Relaxed structures: Fd-3m HfW2(111) on P-3m1 La2O2S(0001)

4 cells of HfW2(111) on 7 of La2O2S(0001), with [01-1] along [5-4-10]; the film is strained by +0.1% and +0.1% in the plane and +0.1% along its normal. The learned potential PET-MAD placed the film on the substrate, for up to three pairs of terminations. DFT then relaxed up to 6 Å on each side of the interface, with the rest of the substrate held and the rest of the film rigid, and the same atoms of each slab alone.

The interface (24 Hf, 42 La, 42 O, 21 S and 48 W atoms), relaxed in r2SCAN+rVV10:
177
Lattice="-2.0212 10.5025 0 -8.0848 -7.0017 0 0 0 46.08" pbc="T T F"
O -8.09 -4.671 7.068
O -6.069 -1.17 7.068
O -2.026 -1.17 7.068
O -8.09 2.33 7.068
O -4.048 2.33 7.068
O -6.069 5.831 7.068
O -2.026 5.831 7.068
La -8.091 -2.337 7.636
La -4.048 -2.337 7.636
La -6.07 1.164 7.636
La -2.027 1.164 7.636
La -8.091 4.665 7.636
La -4.048 4.665 7.636
La -2.027 8.166 7.636
S -6.069 -3.5 9.604
S -8.09 0 9.604
S -4.047 0 9.604
S -0.005 0.001 9.604
S -6.069 3.501 9.604
S -2.026 3.501 9.604
S -4.047 7.002 9.604
La -8.092 -4.671 11.561
La -6.071 -1.17 11.561
La -2.028 -1.17 11.561
La -8.092 2.331 11.561
La -4.049 2.331 11.561
La -6.071 5.832 11.561
La -2.028 5.832 11.561
O -8.085 -2.334 12.193
O -4.042 -2.334 12.193
O -6.064 1.167 12.193
O -2.021 1.167 12.193
O -8.085 4.668 12.193
O -4.042 4.668 12.193
O -2.021 8.169 12.193
O -8.085 -4.668 13.973
O -6.064 -1.167 13.973
O -2.021 -1.167 13.973
O -8.085 2.334 13.973
O -4.042 2.334 13.973
O -6.064 5.835 13.973
O -2.021 5.835 13.973
La -8.085 -2.334 14.608
La -4.042 -2.334 14.608
La -6.064 1.167 14.608
La -2.021 1.167 14.608
La -8.085 4.668 14.608
La -4.042 4.668 14.608
La -2.021 8.169 14.608
S -6.064 -3.501 16.549
S -8.085 0 16.549
S -4.042 0 16.549
S 0 0 16.549
S -6.064 3.501 16.549
S -2.021 3.501 16.549
S -4.042 7.002 16.549
La -8.085 -4.668 18.49
La -6.064 -1.167 18.49
La -2.021 -1.167 18.49
La -8.085 2.334 18.49
La -4.042 2.334 18.49
La -6.064 5.835 18.49
La -2.021 5.835 18.49
O -8.085 -2.334 19.125
O -4.042 -2.334 19.125
O -6.064 1.167 19.125
O -2.021 1.167 19.125
O -8.085 4.668 19.125
O -4.042 4.668 19.125
O -2.021 8.169 19.125
O -8.085 -4.668 20.905
O -6.064 -1.167 20.905
O -2.021 -1.167 20.905
O -8.085 2.334 20.905
O -4.042 2.334 20.905
O -6.064 5.835 20.905
O -2.021 5.835 20.905
La -8.085 -2.334 21.523
La -4.035 -2.325 21.548
La -6.059 1.174 21.543
La -2.018 1.156 21.549
La -8.082 4.66 21.543
La -4.05 4.669 21.543
La -2.032 8.172 21.548
S -6.033 -3.461 23.443
S -8.137 0.009 23.445
S -2.001 3.454 23.446
S -4.059 0.044 23.5
S -10.061 3.494 23.502
S -4.069 6.967 23.505
S -6.064 3.503 23.563
La -7.882 -4.622 25.328
La -6.203 -1.014 25.326
La -2.073 5.639 25.325
La -8.125 2.236 25.425
La -3.938 2.347 25.423
La -6.125 5.924 25.426
La -2.023 -1.166 25.558
O -8.08 -2.336 25.811
O -4.175 -2.292 25.939
O -1.93 1.256 25.947
O -1.992 8.058 25.962
O -5.969 1.636 26.735
O -7.715 4.347 26.742
O -4.505 4.516 26.739
Hf -6.058 3.495 27.829
W -8.091 -2.332 27.948
Hf -4.814 -1.94 27.87
Hf -1.291 1.631 27.868
Hf -1.981 7.288 27.873
W -4.19 0.979 28.201
W -9.186 3.134 28.197
W -4.819 6.381 28.208
Hf -6.111 -4.698 28.717
Hf -7.034 0.545 28.72
Hf -3.019 4.133 28.723
Hf -2.021 -1.18 29.056
W -8.607 -3.767 30.346
W -6.589 -2.081 30.347
W -9.057 -1.173 30.348
W -8.088 -6.407 30.411
W -4.053 -2.96 30.441
W -4.561 -0.31 30.412
W -9.564 1.461 30.439
W -2.551 1.478 30.441
W -5.056 2.33 30.367
W -7.572 3.202 30.364
W -5.561 4.945 30.367
W -3.519 6.696 30.416
Hf -6.073 -4.677 32.004
Hf -7.066 0.569 32.002
Hf -3.028 4.088 32.004
Hf -2.022 -1.173 32.085
W -5.071 -1.767 32.58
W -1.01 1.762 32.582
W -6.063 3.494 32.559
W -2.003 6.987 32.583
Hf -8.085 -2.34 33.118
Hf -4.042 1.161 33.118
Hf -9.095 2.911 33.118
Hf -5.053 6.412 33.118
W -7.58 -4.967 34.757
W -5.557 -3.214 34.758
W -3.538 -1.466 34.757
W -6.062 -0.591 34.759
W -8.591 0.284 34.757
W -1.515 0.286 34.758
W -6.568 2.037 34.758
W -2.02 2.909 34.759
W -4.548 3.785 34.757
W -7.073 4.66 34.759
W -2.526 5.538 34.758
W -3.031 8.161 34.759
Hf -8.084 -2.341 36.422
Hf -4.042 1.159 36.422
Hf -9.095 2.91 36.422
Hf -5.053 6.41 36.422
W -6.063 -4.675 36.927
W -2.021 -1.174 36.927
W -7.074 0.576 36.927
W -3.031 4.077 36.927
Hf -5.053 -1.758 37.551
Hf -1.01 1.743 37.551
Hf -6.064 3.494 37.551
Hf -2.021 6.994 37.551
W -7.089 -3.489 39.032
W -7.584 -0.909 39.033
W -3.047 0.012 39.032
W -5.527 0.868 39.032
W -8.1 1.762 39.032
W -3.542 2.592 39.033
W -8.595 4.342 39.033
W -1.485 4.369 39.032
W -4.057 5.263 39.032
W -6.538 6.119 39.032
W -4.552 7.843 39.033
W -2.496 9.62 39.032

The strained slab of Fd-3m HfW2(111) alone (24 Hf and 48 W atoms), relaxed in r2SCAN+rVV10:
72
Lattice="-2.0212 10.5025 0 -8.0848 -7.0017 0 0 0 25.6" pbc="T T F"
Hf -5.051 -1.744 7.181
Hf -1.009 1.757 7.181
Hf -6.062 3.508 7.181
Hf -2.019 7.009 7.181
W -8.085 -2.332 7.623
W -4.042 1.169 7.624
W -9.095 2.919 7.623
W -5.053 6.42 7.623
Hf -6.063 -4.664 8.198
Hf -2.02 -1.163 8.198
Hf -7.073 0.587 8.198
Hf -3.031 4.088 8.198
W -8.085 -6.418 9.753
W -8.591 -3.795 9.752
W -4.043 -2.917 9.753
W -6.569 -2.042 9.754
W -9.095 -1.167 9.753
W -4.549 -0.294 9.752
W -9.602 1.456 9.752
W -2.527 1.459 9.754
W -5.053 2.334 9.753
W -7.58 3.21 9.754
W -5.56 4.957 9.752
W -3.538 6.71 9.754
Hf -6.064 -4.668 11.387
Hf -2.022 -1.168 11.387
Hf -7.075 0.583 11.387
Hf -3.032 4.084 11.387
W -5.054 -1.751 11.923
W -1.011 1.75 11.923
W -6.064 3.5 11.923
W -2.022 7.001 11.923
Hf -8.086 -2.335 12.472
Hf -4.043 1.166 12.472
Hf -9.096 2.917 12.472
Hf -5.054 6.417 12.472
W -7.581 -4.961 14.111
W -5.559 -3.209 14.112
W -3.539 -1.46 14.111
W -6.064 -0.586 14.113
W -8.592 0.29 14.111
W -1.516 0.292 14.112
W -6.569 2.042 14.112
W -2.021 2.915 14.113
W -4.55 3.791 14.111
W -7.074 4.665 14.113
W -2.527 5.543 14.112
W -3.032 8.166 14.113
Hf -8.085 -2.336 15.776
Hf -4.043 1.165 15.776
Hf -9.096 2.915 15.776
Hf -5.054 6.416 15.776
W -6.064 -4.669 16.281
W -2.022 -1.169 16.281
W -7.075 0.582 16.281
W -3.033 4.083 16.281
Hf -5.054 -1.752 16.905
Hf -1.012 1.749 16.905
Hf -6.065 3.499 16.905
Hf -2.022 7 16.905
W -7.09 -3.483 18.386
W -7.585 -0.903 18.386
W -3.048 0.018 18.386
W -5.529 0.874 18.385
W -8.101 1.768 18.386
W -3.543 2.597 18.386
W -8.596 4.348 18.386
W -1.486 4.374 18.385
W -4.058 5.269 18.386
W -6.539 6.125 18.385
W -4.553 7.848 18.386
W -2.497 9.626 18.385

The interface (24 Hf, 42 La, 42 O, 21 S and 48 W atoms), relaxed in r2SCAN+rVV10:
177
Lattice="-2.0212 10.5025 0 -8.0848 -7.0017 0 0 0 46.08" pbc="T T F"
O -8.09 -4.671 6.873
O -6.069 -1.17 6.873
O -2.026 -1.17 6.873
O -8.09 2.33 6.873
O -4.048 2.33 6.873
O -6.069 5.831 6.873
O -2.026 5.831 6.873
La -8.091 -2.337 7.442
La -4.048 -2.337 7.442
La -6.07 1.164 7.442
La -2.027 1.164 7.442
La -8.091 4.665 7.442
La -4.048 4.665 7.442
La -2.027 8.166 7.442
S -6.069 -3.5 9.409
S -8.09 0 9.409
S -4.047 0 9.409
S -0.005 0.001 9.409
S -6.069 3.501 9.409
S -2.026 3.501 9.409
S -4.047 7.002 9.409
La -8.092 -4.671 11.366
La -6.071 -1.17 11.366
La -2.028 -1.17 11.366
La -8.092 2.331 11.366
La -4.049 2.331 11.366
La -6.071 5.832 11.366
La -2.028 5.832 11.366
O -8.085 -2.334 11.998
O -4.042 -2.334 11.998
O -6.064 1.167 11.998
O -2.021 1.167 11.998
O -8.085 4.668 11.998
O -4.042 4.668 11.998
O -2.021 8.169 11.998
O -8.085 -4.668 13.778
O -6.064 -1.167 13.778
O -2.021 -1.167 13.778
O -8.085 2.334 13.778
O -4.042 2.334 13.778
O -6.064 5.835 13.778
O -2.021 5.835 13.778
La -8.085 -2.334 14.413
La -4.042 -2.334 14.413
La -6.064 1.167 14.413
La -2.021 1.167 14.413
La -8.085 4.668 14.413
La -4.042 4.668 14.413
La -2.021 8.169 14.413
S -6.064 -3.501 16.354
S -8.085 0 16.354
S -4.042 0 16.354
S 0 0 16.354
S -6.064 3.501 16.354
S -2.021 3.501 16.354
S -4.042 7.002 16.354
La -8.085 -4.668 18.295
La -6.064 -1.167 18.295
La -2.021 -1.167 18.295
La -8.085 2.334 18.295
La -4.042 2.334 18.295
La -6.064 5.835 18.295
La -2.021 5.835 18.295
O -8.085 -2.334 18.93
O -4.042 -2.334 18.93
O -6.064 1.167 18.93
O -2.021 1.167 18.93
O -8.085 4.668 18.93
O -4.042 4.668 18.93
O -2.021 8.169 18.93
O -8.085 -4.668 20.71
O -6.064 -1.167 20.71
O -2.021 -1.167 20.71
O -8.085 2.334 20.71
O -4.042 2.334 20.71
O -6.064 5.835 20.71
O -2.021 5.835 20.71
La -8.088 -2.339 21.346
La -4.041 -2.322 21.335
La -6.058 1.166 21.346
La -8.096 4.663 21.334
La -4.033 4.66 21.334
La -2.024 8.174 21.346
La -2.021 1.167 21.367
S -6.127 -3.483 23.208
S -6.049 3.435 23.209
S -3.996 7.048 23.208
S -8.086 -0.001 23.306
S -0.102 -0.003 23.385
S -3.994 0.088 23.385
S -1.967 3.412 23.385
La -6.062 5.831 24.818
La -6.007 -1.01 25.218
La -8.251 2.308 25.222
La -1.921 5.702 25.221
La -7.894 -4.813 25.413
La -2.237 -1.258 25.413
La -4.013 2.575 25.415
O -7.739 -2.458 25.81
O -6.132 1.518 25.81
O -2.3 7.931 25.805
O -4.359 -2.634 25.911
O -7.675 4.552 25.913
O -4.15 5.075 25.898
O -2.02 1.164 26.497
W -4.866 -3.33 27.814
W -7.663 -2.58 27.801
W -6.064 1.651 27.798
W -6.789 4.437 27.824
W -4.498 5.889 27.825
W -2.438 7.926 27.796
W -0.997 -0.038 28.073
W -3.577 0.879 28.064
W -1.499 2.668 28.064
W -5.576 -0.809 28.279
W -8.64 2.561 28.276
W -1.943 5.236 28.277
Hf -7.069 -5.193 29.538
Hf -2.977 -1.788 29.536
Hf -4.1 3.477 29.541
Hf -8.082 0 29.633
W -7.031 2.959 30.148
W -3.092 6.437 30.146
W -6.049 -2.392 30.151
W -2.02 1.168 30.177
Hf -6.061 5.838 30.634
Hf -5.054 0.6 30.741
Hf -0.998 4.082 30.745
Hf -2.03 9.331 30.747
W -6.561 -3.798 32.316
W -4.544 -2.041 32.34
W -7.071 -1.171 32.347
W -2.531 -0.296 32.339
W -7.578 1.467 32.346
W -0.499 1.458 32.339
W -3.035 2.342 32.337
W -5.556 3.223 32.319
W -8.082 4.093 32.342
W -3.539 4.962 32.34
W -1.518 6.715 32.34
W -4.049 7.585 32.318
Hf -5.053 0.587 33.972
Hf -1.01 4.088 33.972
Hf -6.064 5.839 33.972
Hf -2.021 9.339 33.972
W -7.073 -5.248 34.525
W -3.03 -1.747 34.525
W -8.084 0.003 34.525
W -4.041 3.504 34.525
Hf -6.063 -2.328 35.062
Hf -2.02 1.173 35.062
Hf -7.073 2.923 35.062
Hf -3.031 6.424 35.062
W -8.083 -4.078 36.698
W -8.589 -1.452 36.703
W -4.04 -0.577 36.698
W -6.568 0.298 36.698
W -9.093 1.174 36.698
W -4.547 2.048 36.703
W -9.6 3.799 36.703
W -2.526 3.799 36.698
W -5.051 4.674 36.698
W -7.579 5.55 36.698
W -5.558 7.3 36.703
W -3.536 9.05 36.698
Hf -6.059 -2.32 38.312
Hf -2.017 1.18 38.312
Hf -7.069 2.931 38.312
Hf -3.027 6.432 38.312
W -5.049 0.594 38.818
W -1.007 4.095 38.818
W -6.06 5.846 38.818
W -2.017 9.346 38.818
Hf -7.073 -5.241 39.231
Hf -3.031 -1.741 39.231
Hf -8.084 0.01 39.231
Hf -4.042 3.511 39.231

The strained slab of Fd-3m HfW2(111) alone (24 Hf and 48 W atoms), relaxed in r2SCAN+rVV10:
72
Lattice="-2.0212 10.5025 0 -8.0848 -7.0017 0 0 0 25.6" pbc="T T F"
W -5.024 -3.531 7.201
W -7.619 -2.631 7.201
W -5.545 -0.838 7.234
W -0.982 -0.029 7.201
W -3.577 0.871 7.201
W -6.035 1.721 7.201
W -8.63 2.622 7.201
W -1.502 2.663 7.233
W -6.555 4.413 7.234
W -1.993 5.221 7.201
W -4.588 6.122 7.201
W -2.512 7.913 7.233
Hf -7.075 -5.255 8.695
Hf -3.033 -1.755 8.696
Hf -8.086 -0.004 8.696
Hf -4.043 3.497 8.696
W -6.067 -2.346 9.307
W -2.025 1.154 9.307
W -7.078 2.905 9.307
W -3.036 6.406 9.307
Hf -5.052 0.585 9.844
Hf -1.009 4.086 9.844
Hf -6.063 5.836 9.844
Hf -2.02 9.338 9.844
W -6.571 -3.801 11.484
W -4.546 -2.045 11.485
W -7.077 -1.168 11.485
W -2.529 -0.3 11.483
W -7.582 1.451 11.483
W -0.503 1.456 11.486
W -3.034 2.333 11.485
W -5.556 3.207 11.485
W -8.087 4.083 11.486
W -3.539 4.951 11.483
W -1.514 6.707 11.485
W -4.045 7.584 11.485
Hf -5.054 0.58 13.126
Hf -1.012 4.081 13.126
Hf -6.065 5.831 13.126
Hf -2.022 9.332 13.126
W -7.074 -5.255 13.679
W -3.032 -1.754 13.679
W -8.085 -0.004 13.679
W -4.043 3.497 13.679
Hf -6.064 -2.335 14.217
Hf -2.022 1.166 14.217
Hf -7.075 2.916 14.217
Hf -3.032 6.417 14.217
W -8.084 -4.085 15.853
W -8.591 -1.46 15.857
W -4.042 -0.584 15.853
W -6.569 0.291 15.852
W -9.095 1.166 15.853
W -4.548 2.041 15.857
W -9.601 3.792 15.857
W -2.527 3.792 15.852
W -5.052 4.667 15.853
W -7.58 5.542 15.852
W -5.559 7.292 15.857
W -3.538 9.043 15.852
Hf -6.06 -2.328 17.466
Hf -2.018 1.173 17.466
Hf -7.071 2.923 17.466
Hf -3.029 6.424 17.466
W -5.051 0.587 17.973
W -1.008 4.088 17.973
W -6.061 5.838 17.973
W -2.019 9.339 17.973
Hf -7.075 -5.249 18.385
Hf -3.032 -1.748 18.385
Hf -8.085 0.003 18.385
Hf -4.043 3.503 18.385

The interface (24 Hf, 42 La, 42 O, 21 S and 48 W atoms), relaxed in r2SCAN+rVV10:
177
Lattice="-2.0212 10.5025 0 -8.0848 -7.0017 0 0 0 48" pbc="T T F"
O -8.09 -4.671 7.438
O -6.069 -1.17 7.438
O -2.026 -1.17 7.438
O -8.09 2.33 7.438
O -4.048 2.33 7.438
O -6.069 5.831 7.438
O -2.026 5.831 7.438
La -8.091 -2.337 8.006
La -4.048 -2.337 8.006
La -6.07 1.164 8.006
La -2.027 1.164 8.006
La -8.091 4.665 8.006
La -4.048 4.665 8.006
La -2.027 8.166 8.006
S -6.069 -3.5 9.973
S -8.09 0 9.973
S -4.047 0 9.973
S -0.005 0.001 9.973
S -6.069 3.501 9.973
S -2.026 3.501 9.973
S -4.047 7.002 9.973
La -8.092 -4.671 11.93
La -6.071 -1.17 11.93
La -2.028 -1.17 11.93
La -8.092 2.331 11.93
La -4.049 2.331 11.93
La -6.071 5.832 11.93
La -2.028 5.832 11.93
O -8.085 -2.334 12.562
O -4.042 -2.334 12.562
O -6.064 1.167 12.562
O -2.021 1.167 12.562
O -8.085 4.668 12.562
O -4.042 4.668 12.562
O -2.021 8.169 12.562
O -8.085 -4.668 14.343
O -6.064 -1.167 14.343
O -2.021 -1.167 14.343
O -8.085 2.334 14.343
O -4.042 2.334 14.343
O -6.064 5.835 14.343
O -2.021 5.835 14.343
La -8.085 -2.334 14.977
La -4.042 -2.334 14.977
La -6.064 1.167 14.977
La -2.021 1.167 14.977
La -8.085 4.668 14.977
La -4.042 4.668 14.977
La -2.021 8.169 14.977
S -6.064 -3.501 16.918
S -8.085 0 16.918
S -4.042 0 16.918
S 0 0 16.918
S -6.064 3.501 16.918
S -2.021 3.501 16.918
S -4.042 7.002 16.918
La -8.085 -4.668 18.86
La -6.064 -1.167 18.86
La -2.021 -1.167 18.86
La -8.085 2.334 18.86
La -4.042 2.334 18.86
La -6.064 5.835 18.86
La -2.021 5.835 18.86
O -8.085 -2.334 19.494
O -4.042 -2.334 19.494
O -6.064 1.167 19.494
O -2.021 1.167 19.494
O -8.085 4.668 19.494
O -4.042 4.668 19.494
O -2.021 8.169 19.494
O -8.085 -4.668 21.274
O -6.064 -1.167 21.274
O -2.021 -1.167 21.274
O -8.085 2.334 21.274
O -4.042 2.334 21.274
O -6.064 5.835 21.274
O -2.021 5.835 21.274
La -8.069 -2.349 21.915
La -4.054 -2.337 21.929
La -6.045 1.172 21.904
La -2.046 1.181 21.903
La -8.084 4.695 21.904
La -4.039 4.668 21.921
La -2.037 8.154 21.887
S -6.096 -3.483 23.798
S -7.976 -0.047 23.832
S -0.141 0.035 23.764
S -4.039 6.901 23.824
S -4.031 0.103 23.895
S -5.989 3.523 23.888
S -2.033 3.513 24.001
La -8.236 2.457 25.459
La -2.041 -1.408 25.72
La -8.169 -4.798 25.849
La -5.895 -1.021 25.835
La -1.789 5.918 25.803
La -6.224 5.868 25.877
O -1.97 8.101 25.973
O -4.106 -2.35 26.144
La -4.121 2.495 26.145
O -8.211 4.68 26.101
O -2.216 0.951 26.541
O -3.928 4.932 26.536
O -7.413 -2.667 26.611
O -6.316 1.479 26.561
Hf -7.135 1.812 28.432
Hf -6.68 -3.096 28.47
Hf -2.303 0.478 28.511
Hf -3.656 5.413 28.5
W -4.433 -1.475 29.823
W -9.947 2.904 29.824
W -7.98 4.633 29.767
W -1.44 7.266 29.79
W -3.981 8.174 29.816
W -8.418 -4.974 29.909
W -7.022 -0.62 29.912
W -4.873 1.151 29.9
W -2.965 2.921 29.886
W -5.48 3.739 29.894
W -0.992 4.695 29.864
W -6.008 6.467 29.861
Hf -6.478 -3.221 31.521
Hf -2.421 0.275 31.54
Hf -7.492 2.024 31.51
Hf -3.46 5.541 31.534
W -5.464 -0.318 32.044
W -6.49 4.949 32.033
W -2.438 8.448 32.017
W -1.424 3.201 32.051
Hf -7.473 -6.144 32.579
Hf -3.447 -2.629 32.582
Hf -8.513 -0.883 32.586
Hf -4.461 2.615 32.604
W -5.468 -4.385 34.219
W -7.995 -3.51 34.219
W -5.973 -1.759 34.22
W -1.426 -0.884 34.219
W -3.952 -0.009 34.219
W -6.479 0.867 34.219
W -9.005 1.741 34.219
W -1.931 1.742 34.22
W -6.984 3.492 34.22
W -2.436 4.367 34.219
W -4.963 5.242 34.219
W -2.942 6.993 34.22
Hf -7.487 -6.135 35.874
Hf -3.445 -2.634 35.874
Hf -8.498 -0.884 35.874
Hf -4.455 2.617 35.874
W -6.476 -3.218 36.4
W -2.434 0.283 36.4
W -7.487 2.033 36.4
W -3.444 5.534 36.4
Hf -5.466 -0.3 36.943
Hf -1.424 3.201 36.943
Hf -6.476 4.951 36.943
Hf -2.434 8.452 36.943
W -6.98 -4.664 38.607
W -4.97 -2.925 38.605
W -7.481 -2.055 38.602
W -2.938 -1.164 38.607
W -7.991 0.587 38.607
W -0.928 0.576 38.605
W -3.439 1.446 38.602
W -5.981 2.326 38.605
W -8.492 3.196 38.602
W -3.948 4.088 38.607
W -1.938 5.827 38.605
W -4.449 6.697 38.602
Hf -5.468 -0.291 40.075
Hf -1.425 3.21 40.075
Hf -6.478 4.96 40.075
Hf -2.436 8.461 40.075
W -7.49 -6.128 40.594
W -3.448 -2.627 40.594
W -8.501 -0.877 40.594
W -4.459 2.624 40.594

The strained slab of Fd-3m HfW2(111) alone (24 Hf and 48 W atoms), relaxed in r2SCAN+rVV10:
72
Lattice="-2.0212 10.5025 0 -8.0848 -7.0017 0 0 0 25.6" pbc="T T F"
Hf -6.497 -3.172 6.739
Hf -2.455 0.329 6.739
Hf -7.508 2.08 6.739
Hf -3.465 5.58 6.739
W -4.465 -1.458 8.111
W -7.033 -0.569 8.11
W -4.977 1.216 8.097
W -0.423 2.042 8.111
W -2.991 2.932 8.11
W -5.476 3.793 8.111
W -8.044 4.683 8.11
W -0.934 4.717 8.097
W -5.987 6.467 8.097
W -1.433 7.294 8.111
W -4.001 8.184 8.11
W -1.945 9.968 8.097
Hf -6.503 -3.189 9.758
Hf -2.461 0.311 9.758
Hf -7.513 2.062 9.758
Hf -3.471 5.563 9.758
W -5.495 -0.278 10.282
W -1.452 3.223 10.282
W -6.505 4.974 10.282
W -2.463 8.474 10.282
Hf -7.514 -6.108 10.831
Hf -3.472 -2.608 10.831
Hf -8.525 -0.857 10.831
Hf -4.482 2.644 10.831
W -5.492 -4.356 12.463
W -8.018 -3.481 12.464
W -5.997 -1.73 12.464
W -1.45 -0.855 12.463
W -3.976 0.02 12.464
W -6.503 0.895 12.463
W -9.029 1.77 12.464
W -1.955 1.771 12.464
W -7.008 3.521 12.464
W -2.46 4.396 12.463
W -4.986 5.271 12.464
W -2.965 7.022 12.464
Hf -7.511 -6.106 14.119
Hf -3.468 -2.605 14.119
Hf -8.521 -0.855 14.119
Hf -4.479 2.646 14.119
W -6.5 -3.189 14.644
W -2.457 0.312 14.644
W -7.51 2.062 14.644
W -3.468 5.563 14.644
Hf -5.49 -0.271 15.187
Hf -1.447 3.23 15.187
Hf -6.5 4.98 15.187
Hf -2.458 8.481 15.187
W -4.994 -2.896 16.85
W -7.505 -2.026 16.846
W -0.952 0.605 16.85
W -3.462 1.475 16.846
W -6.005 2.355 16.85
W -8.515 3.225 16.846
W -1.962 5.856 16.85
W -4.473 6.726 16.846
W -7.004 -4.635 16.852
W -2.961 -1.135 16.852
W -8.014 0.616 16.852
W -3.972 4.117 16.852
Hf -5.491 -0.262 18.32
Hf -1.449 3.239 18.32
Hf -6.502 4.989 18.32
Hf -2.46 8.49 18.32
W -7.514 -6.099 18.838
W -3.472 -2.598 18.838
W -8.525 -0.848 18.838
W -4.482 2.653 18.838
